Relaxed point defects in Ir3Si5 (P21/c)

Each is one defect in a periodic cell, named by the atoms that it adds and removes. Nearby atoms may have rearranged, and its site needn't be the most stable one. Unless it was free, the lattice is the bulk crystal's, which may come from another functional.

One interstitial Ni atom (Ir48NiSi80, charge +4), relaxed in r2SCAN:
129
Lattice="-5.1598 0 10.3474 -12.8536 0 0.0011 0 -14.2235 0" pbc="T T T"
Ir -7.923 -9.456 0.077
Ir -1.505 -9.454 0.078
Si -10.655 -0.856 0.091
Si -4.193 -0.878 0.094
Si -0.839 -4.873 0.726
Si -8.483 -7.307 0.799
Si -2.024 -7.262 0.79
Si -13.025 -12.075 0.935
Si -6.588 -12.087 0.936
Si -7.147 -5.204 0.903
Ir -4.248 -12.823 1.147
Ir -10.6 -8.44 1.083
Ir -4.153 -8.448 1.083
Si -1.439 -1.604 1.121
Si -7.901 -1.511 1.143
Ir -10.685 -12.803 1.157
Ir -12.005 -2.362 1.393
Ir -5.629 -2.38 1.353
Si -3.198 -10.653 1.491
Si -9.632 -10.641 1.497
Si -11.599 -6.306 1.71
Si -5.091 -6.342 1.747
Si -12.87 -8.666 1.807
Si -6.421 -8.7 1.814
Si -3.871 -3.964 2.006
Si -10.341 -4.019 2.074
Si -12.251 -0.16 2.123
Si -5.822 -0.167 2.111
Ir -1.689 -13.604 2.349
Ir -8.118 -13.594 2.361
Ir -8.022 -3.591 2.494
Ir -1.585 -3.584 2.523
Ir -13.859 -10.7 2.654
Ir -7.43 -10.713 2.654
Ir -13.737 -6.487 2.829
Ir -7.296 -6.53 2.872
Si -9.603 -7.291 3.083
Si -3.15 -7.294 3.088
Si -11.566 -11.11 3.168
Si -5.135 -11.117 3.174
Si -9.005 -1.546 3.386
Si -2.57 -1.539 3.375
Si -10.27 -13.398 3.472
Si -3.836 -13.412 3.464
Si -12.249 -3.519 3.701
Si -5.798 -3.543 3.707
Ir -9.846 -9.481 3.799
Ir -3.414 -9.488 3.803
Ir -11.168 -5.689 4.022
Ir -4.738 -5.712 4.037
Si -7.551 -8.764 4.078
Si -13.976 -8.735 4.066
Ir -11.266 -1.32 4.107
Ir -4.856 -1.336 4.077
Si -8.813 -4.97 4.246
Si -2.401 -4.964 4.251
Si -6.973 -0.15 4.389
Si -13.398 -0.135 4.388
Si -14.606 -11.978 4.463
Si -8.176 -11.99 4.468
Si -11.217 -7.995 5.092
Si -4.778 -8.007 5.105
Ir -7.507 -2.369 5.082
Ir -13.934 -2.332 5.091
Ir -10.523 -11.863 5.246
Ir -4.102 -11.887 5.243
Si -13.207 -6.216 5.265
Si -6.768 -6.238 5.293
Si -11.045 -14.051 5.949
Si -4.624 -14.079 5.948
Si -9.842 -2.214 5.88
Si -3.429 -2.216 5.879
Si -15.59 -9.241 6.122
Si -9.164 -9.245 6.111
Ir -13.18 -12.876 6.239
Ir -6.748 -12.898 6.241
Ir -13.252 -8.498 6.337
Ir -6.815 -8.517 6.345
Si -10.427 -5.493 6.286
Si -4.006 -5.489 6.307
Ir -14.57 -4.731 6.576
Ir -8.143 -4.74 6.562
Si -12.207 -10.678 6.654
Si -5.781 -10.698 6.662
Si -14.183 -0.787 6.864
Si -7.738 -0.806 6.862
Si -15.456 -12.661 6.96
Si -9.016 -12.647 6.957
Si -12.856 -3.087 7.123
Si -6.453 -3.095 7.201
Si -14.809 -6.926 7.303
Si -8.389 -6.94 7.297
Ir -10.681 -7.724 7.531
Ir -4.242 -7.711 7.553
Ir -10.576 -3.505 7.683
Ir -4.152 -3.507 7.704
Ir -16.432 -10.624 7.825
Ir -10.003 -10.617 7.823
Ir -16.33 -0.606 7.988
Ir -9.873 -0.59 7.967
Si -12.193 -14.013 8.207
Si -5.762 -14.044 8.227
Si -14.138 -10.221 8.337
Si -7.704 -10.21 8.339
Si -11.542 -5.592 8.525
Si -5.138 -5.553 8.555
Si -12.828 -7.926 8.65
Si -6.403 -7.918 8.655
Si -14.81 -3.552 8.848
Si -8.379 -3.577 8.876
Ir -12.418 -11.835 8.968
Ir -5.999 -11.849 8.962
Si -16.571 -12.601 9.224
Si -10.128 -12.587 9.22
Ir -7.333 -1.404 9.192
Ir -13.793 -1.323 9.182
Ir -13.817 -5.766 9.288
Ir -7.413 -5.771 9.285
Si -11.347 -1.982 9.324
Si -4.985 -2.122 9.42
Si -17.17 -9.347 9.641
Si -10.735 -9.348 9.641
Si -9.526 -6.978 9.571
Si -15.964 -6.946 9.593
Ni -12.769 -3.467 10.171
Si -13.819 -13.287 10.252
Si -7.369 -13.324 10.254
Ir -16.512 -4.758 10.284
Ir -10.09 -4.787 10.281

One interstitial Ni atom (Ir48NiSi80), loosely relaxed in r2SCAN:
129
Lattice="-5.1598 0 10.3474 -12.8536 0 0.0011 0 -14.2235 0" pbc="T T T"
Ir -7.957 -9.446 0.06
Ir -1.532 -9.442 0.06
Si -10.655 -0.898 0.07
Si -4.215 -0.882 0.084
Ni -9.588 -2.823 0.599
Si -0.826 -4.86 0.712
Si -7.247 -4.846 0.713
Si -8.467 -7.258 0.791
Si -2.046 -7.255 0.787
Si -13.006 -12.107 0.944
Si -6.584 -12.086 0.935
Ir -10.663 -12.841 1.142
Ir -4.245 -12.815 1.147
Ir -10.604 -8.45 1.069
Ir -4.181 -8.436 1.066
Si -1.484 -1.608 1.126
Si -7.85 -1.54 1.124
Ir -12.103 -2.4 1.383
Ir -5.603 -2.356 1.373
Si -9.623 -10.654 1.482
Si -3.2 -10.637 1.482
Si -11.614 -6.346 1.703
Si -5.174 -6.305 1.705
Si -12.879 -8.678 1.774
Si -6.451 -8.666 1.775
Si -3.889 -3.991 2.01
Si -12.248 -0.194 2.11
Si -5.807 -0.162 2.132
Si -10.394 -4.108 2.199
Ir -1.687 -13.604 2.348
Ir -8.102 -13.593 2.354
Ir -1.6 -3.6 2.536
Ir -13.854 -10.705 2.64
Ir -7.427 -10.699 2.643
Ir -7.99 -3.61 2.578
Ir -13.746 -6.501 2.822
Ir -7.316 -6.508 2.824
Si -3.187 -7.287 3.047
Si -9.604 -7.3 3.05
Si -11.56 -11.106 3.165
Si -5.133 -11.1 3.165
Si -8.978 -1.559 3.379
Si -2.562 -1.554 3.395
Si -10.26 -13.424 3.459
Si -3.832 -13.413 3.465
Si -12.278 -3.527 3.717
Si -5.81 -3.53 3.689
Ir -9.836 -9.485 3.796
Ir -3.409 -9.479 3.795
Si -13.981 -8.726 4.048
Si -7.55 -8.727 4.049
Ir -11.188 -5.721 4.029
Ir -4.762 -5.718 4.024
Ir -11.253 -1.332 4.099
Ir -4.829 -1.323 4.102
Si -2.431 -4.995 4.231
Si -8.822 -5.009 4.25
Si -13.386 -0.144 4.373
Si -6.964 -0.14 4.387
Si -14.616 -11.976 4.46
Si -8.183 -11.98 4.464
Si -11.219 -8.014 5.088
Si -4.79 -8.007 5.085
Ir -13.909 -2.33 5.112
Ir -7.472 -2.327 5.118
Ir -10.535 -11.886 5.228
Ir -4.112 -11.882 5.232
Si -13.229 -6.229 5.263
Si -6.785 -6.223 5.273
Si -11.044 -14.072 5.949
Si -9.822 -2.234 5.875
Si -3.408 -2.231 5.879
Si -4.629 -14.07 5.957
Si -15.594 -9.236 6.114
Si -9.164 -9.238 6.113
Ir -13.185 -12.881 6.221
Ir -6.759 -12.884 6.24
Ir -13.256 -8.51 6.326
Ir -6.828 -8.508 6.326
Si -10.455 -5.503 6.303
Si -4.035 -5.501 6.301
Ir -14.602 -4.749 6.541
Ir -8.169 -4.745 6.556
Si -12.205 -10.688 6.659
Si -5.78 -10.687 6.662
Si -15.457 -12.66 6.941
Si -9.029 -12.66 6.945
Si -14.182 -0.776 6.857
Si -7.744 -0.795 6.876
Si -12.878 -3.097 7.182
Si -6.453 -3.114 7.175
Si -14.832 -6.936 7.302
Si -8.401 -6.936 7.304
Ir -10.694 -7.725 7.525
Ir -4.27 -7.724 7.528
Ir -10.574 -3.519 7.691
Ir -4.157 -3.52 7.7
Ir -16.434 -10.629 7.817
Ir -10.008 -10.627 7.816
Ir -16.329 -0.609 7.991
Ir -9.886 -0.606 7.987
Si -12.165 -14.022 8.188
Si -5.766 -14.04 8.218
Si -14.138 -10.228 8.34
Si -7.712 -10.228 8.342
Si -12.841 -7.913 8.641
Si -6.415 -7.909 8.642
Si -5.129 -5.551 8.585
Si -11.56 -5.546 8.57
Si -14.818 -3.571 8.798
Si -8.384 -3.575 8.858
Ir -12.409 -11.847 8.966
Ir -5.984 -11.849 8.973
Ir -13.688 -1.371 9.096
Si -16.556 -12.609 9.215
Si -10.128 -12.607 9.218
Ir -7.342 -1.39 9.192
Ir -13.821 -5.787 9.283
Ir -7.403 -5.775 9.283
Si -11.398 -2.117 9.394
Si -5.017 -2.125 9.4
Si -17.193 -9.354 9.639
Si -10.764 -9.349 9.638
Si -15.958 -6.97 9.56
Si -9.543 -6.958 9.561
Si -13.78 -13.343 10.246
Si -7.369 -13.324 10.254
Ir -16.494 -4.798 10.31
Ir -10.058 -4.769 10.284

One interstitial Ni atom (Ir48NiSi80, charge +1, atomic moments summing to 0.9 μB), relaxed in r2SCAN:
129
Lattice="-5.1598 0 10.3474 -12.8536 0 0.0011 0 -14.2235 0" pbc="T T T"
Ir -7.958 -9.442 0.059
Ir -1.528 -9.45 0.06
Si -10.626 -0.896 0.058
Si -4.206 -0.887 0.084
Ni -9.511 -2.949 0.551
Si -7.242 -4.856 0.737
Si -0.845 -4.893 0.708
Si -8.467 -7.255 0.79
Si -2.047 -7.268 0.784
Si -12.997 -12.109 0.943
Si -6.573 -12.089 0.939
Ir -10.654 -12.852 1.138
Ir -4.235 -12.823 1.146
Ir -10.602 -8.449 1.069
Ir -4.18 -8.444 1.067
Si -1.441 -1.611 1.12
Si -7.838 -1.539 1.134
Ir -12.022 -2.409 1.384
Ir -5.594 -2.363 1.374
Si -9.622 -10.657 1.482
Si -3.195 -10.644 1.482
Si -11.615 -6.35 1.701
Si -5.169 -6.315 1.706
Si -12.877 -8.684 1.774
Si -6.45 -8.671 1.775
Si -3.877 -3.999 2.01
Si -12.233 -0.195 2.111
Si -5.798 -0.164 2.131
Si -10.397 -4.125 2.214
Ir -1.673 -13.613 2.345
Ir -8.1 -13.602 2.352
Ir -1.569 -3.593 2.521
Ir -13.847 -10.711 2.641
Ir -7.424 -10.705 2.643
Ir -7.998 -3.601 2.587
Ir -13.741 -6.504 2.82
Ir -7.312 -6.505 2.826
Si -3.181 -7.295 3.046
Si -9.599 -7.306 3.052
Si -11.559 -11.103 3.176
Si -5.129 -11.104 3.167
Si -2.552 -1.55 3.386
Si -8.967 -1.545 3.406
Si -10.256 -13.42 3.46
Si -3.822 -13.415 3.463
Si -12.264 -3.533 3.742
Si -5.805 -3.533 3.699
Ir -9.831 -9.489 3.797
Ir -3.404 -9.485 3.795
Si -13.977 -8.732 4.048
Si -7.544 -8.732 4.049
Ir -11.181 -5.726 4.029
Ir -4.751 -5.716 4.017
Ir -11.25 -1.335 4.1
Ir -4.824 -1.328 4.095
Si -2.418 -4.994 4.219
Si -8.815 -5.016 4.26
Si -13.379 -0.144 4.376
Si -6.954 -0.142 4.39
Si -14.61 -11.978 4.462
Si -8.177 -11.981 4.467
Si -11.214 -8.022 5.091
Si -4.783 -8.011 5.083
Ir -13.906 -2.334 5.104
Ir -7.468 -2.332 5.122
Ir -10.531 -11.891 5.231
Ir -4.107 -11.888 5.232
Si -13.224 -6.239 5.258
Si -6.776 -6.226 5.274
Si -9.817 -2.238 5.884
Si -3.408 -2.233 5.867
Si -11.039 -14.076 5.953
Si -4.624 -14.075 5.954
Si -15.589 -9.244 6.114
Si -9.157 -9.243 6.115
Ir -13.179 -12.887 6.226
Ir -6.753 -12.89 6.242
Ir -13.254 -8.51 6.327
Ir -6.82 -8.511 6.325
Si -10.45 -5.508 6.305
Si -4.031 -5.506 6.293
Ir -14.599 -4.753 6.53
Ir -8.166 -4.75 6.559
Si -12.201 -10.689 6.661
Si -5.775 -10.691 6.661
Si -15.453 -12.664 6.942
Si -9.023 -12.663 6.947
Si -14.179 -0.781 6.854
Si -7.737 -0.798 6.881
Si -12.87 -3.098 7.167
Si -6.458 -3.114 7.181
Si -14.825 -6.936 7.296
Si -8.401 -6.944 7.301
Ir -10.697 -7.728 7.529
Ir -4.26 -7.725 7.532
Ir -10.576 -3.525 7.693
Ir -4.161 -3.524 7.685
Ir -16.429 -10.633 7.818
Ir -10.004 -10.63 7.816
Ir -16.325 -0.621 7.987
Ir -9.88 -0.614 7.99
Si -12.161 -14.025 8.193
Si -5.759 -14.046 8.22
Si -14.135 -10.232 8.341
Si -7.708 -10.236 8.343
Si -12.845 -7.906 8.644
Si -6.413 -7.919 8.64
Si -11.562 -5.556 8.568
Si -5.138 -5.555 8.572
Si -14.837 -3.568 8.734
Si -8.384 -3.584 8.86
Ir -5.978 -11.855 8.972
Ir -12.401 -11.848 8.97
Ir -13.699 -1.373 9.106
Si -16.552 -12.614 9.213
Si -10.119 -12.61 9.219
Ir -7.33 -1.403 9.197
Ir -13.838 -5.76 9.288
Ir -7.411 -5.787 9.277
Si -11.395 -2.122 9.395
Si -4.999 -2.136 9.397
Si -17.19 -9.362 9.639
Si -10.765 -9.356 9.639
Si -15.967 -6.97 9.566
Si -9.545 -6.966 9.562
Si -13.772 -13.337 10.246
Si -7.36 -13.328 10.253
Ir -16.513 -4.795 10.303
Ir -10.068 -4.774 10.287

One interstitial Ni atom (Ir48NiSi80, charge +3, atomic moments summing to 0.9 μB), relaxed in r2SCAN:
129
Lattice="-5.1598 0 10.3474 -12.8536 0 0.0011 0 -14.2235 0" pbc="T T T"
Ir -7.934 -9.454 0.074
Ir -1.515 -9.445 0.075
Si -10.652 -0.859 0.09
Si -4.184 -0.869 0.095
Si -0.847 -4.876 0.726
Si -8.491 -7.309 0.797
Si -2.031 -7.257 0.794
Si -13.017 -12.076 0.94
Si -6.583 -12.087 0.938
Si -7.168 -5.208 0.899
Ir -4.242 -12.819 1.147
Ir -10.609 -8.437 1.081
Ir -4.165 -8.442 1.081
Si -1.439 -1.603 1.121
Si -7.887 -1.52 1.145
Ir -10.681 -12.807 1.157
Ir -12.007 -2.364 1.386
Ir -5.603 -2.359 1.364
Si -9.629 -10.64 1.499
Si -3.197 -10.646 1.492
Si -11.6 -6.304 1.71
Si -5.096 -6.336 1.746
Si -12.875 -8.666 1.801
Si -6.428 -8.701 1.807
Si -10.326 -4.016 2.049
Si -3.873 -3.977 2.013
Si -12.249 -0.164 2.12
Si -5.817 -0.157 2.118
Ir -8.115 -13.596 2.361
Ir -1.685 -13.604 2.351
Ir -8.011 -3.592 2.501
Ir -1.583 -3.583 2.525
Ir -13.859 -10.699 2.654
Ir -7.43 -10.713 2.654
Ir -13.736 -6.486 2.832
Ir -7.296 -6.533 2.874
Si -9.602 -7.295 3.079
Si -3.151 -7.291 3.084
Si -11.566 -11.105 3.172
Si -5.133 -11.107 3.174
Si -9.001 -1.553 3.385
Si -2.566 -1.539 3.378
Si -10.269 -13.404 3.47
Si -3.833 -13.408 3.465
Si -12.238 -3.524 3.695
Si -5.795 -3.535 3.698
Ir -9.841 -9.483 3.802
Ir -3.409 -9.482 3.804
Ir -11.167 -5.696 4.022
Ir -4.736 -5.707 4.039
Si -7.548 -8.761 4.076
Si -13.973 -8.732 4.064
Ir -11.265 -1.325 4.102
Ir -4.847 -1.328 4.084
Si -8.817 -4.969 4.244
Si -2.397 -4.963 4.255
Si -13.396 -0.138 4.387
Si -6.969 -0.146 4.388
Si -14.61 -11.974 4.468
Si -8.183 -11.985 4.47
Si -11.214 -8.002 5.091
Si -4.779 -8.006 5.101
Ir -7.497 -2.358 5.085
Ir -13.929 -2.337 5.093
Ir -10.533 -11.873 5.242
Ir -4.105 -11.885 5.239
Si -13.205 -6.221 5.268
Si -6.77 -6.231 5.292
Si -11.047 -14.058 5.95
Si -9.834 -2.22 5.881
Si -3.426 -2.215 5.88
Si -4.624 -14.072 5.952
Si -15.587 -9.242 6.122
Si -9.158 -9.245 6.115
Ir -13.185 -12.886 6.236
Ir -6.754 -12.897 6.241
Ir -13.249 -8.501 6.334
Ir -6.814 -8.512 6.342
Si -10.433 -5.493 6.288
Si -4.006 -5.49 6.307
Ir -14.566 -4.736 6.58
Ir -8.151 -4.742 6.562
Si -12.204 -10.684 6.662
Si -5.777 -10.695 6.665
Si -14.184 -0.79 6.867
Si -7.735 -0.803 6.863
Si -15.457 -12.658 6.955
Si -9.021 -12.646 6.952
Si -12.858 -3.089 7.128
Si -6.451 -3.096 7.187
Si -14.813 -6.933 7.302
Si -8.392 -6.941 7.295
Ir -10.683 -7.724 7.532
Ir -4.25 -7.715 7.549
Ir -10.579 -3.507 7.693
Ir -4.153 -3.507 7.7
Ir -16.431 -10.623 7.826
Ir -10.003 -10.618 7.823
Ir -16.329 -0.606 7.989
Ir -9.87 -0.593 7.969
Si -12.189 -14.015 8.206
Si -5.76 -14.039 8.225
Si -14.137 -10.227 8.343
Si -7.706 -10.218 8.344
Si -11.549 -5.588 8.53
Si -12.832 -7.928 8.649
Si -5.143 -5.552 8.555
Si -6.409 -7.916 8.653
Si -14.817 -3.556 8.849
Si -8.373 -3.572 8.876
Ir -12.412 -11.84 8.968
Ir -5.99 -11.848 8.967
Si -16.565 -12.602 9.224
Si -10.124 -12.589 9.22
Ir -7.33 -1.4 9.191
Ir -13.79 -1.324 9.185
Ir -13.828 -5.776 9.283
Ir -7.424 -5.769 9.283
Si -11.34 -1.977 9.34
Si -4.986 -2.121 9.414
Si -17.182 -9.352 9.647
Si -10.745 -9.355 9.647
Si -15.973 -6.951 9.585
Si -9.534 -6.978 9.571
Ni -12.783 -3.472 10.161
Si -13.815 -13.285 10.251
Si -7.362 -13.318 10.255
Ir -16.516 -4.761 10.282
Ir -10.095 -4.786 10.281
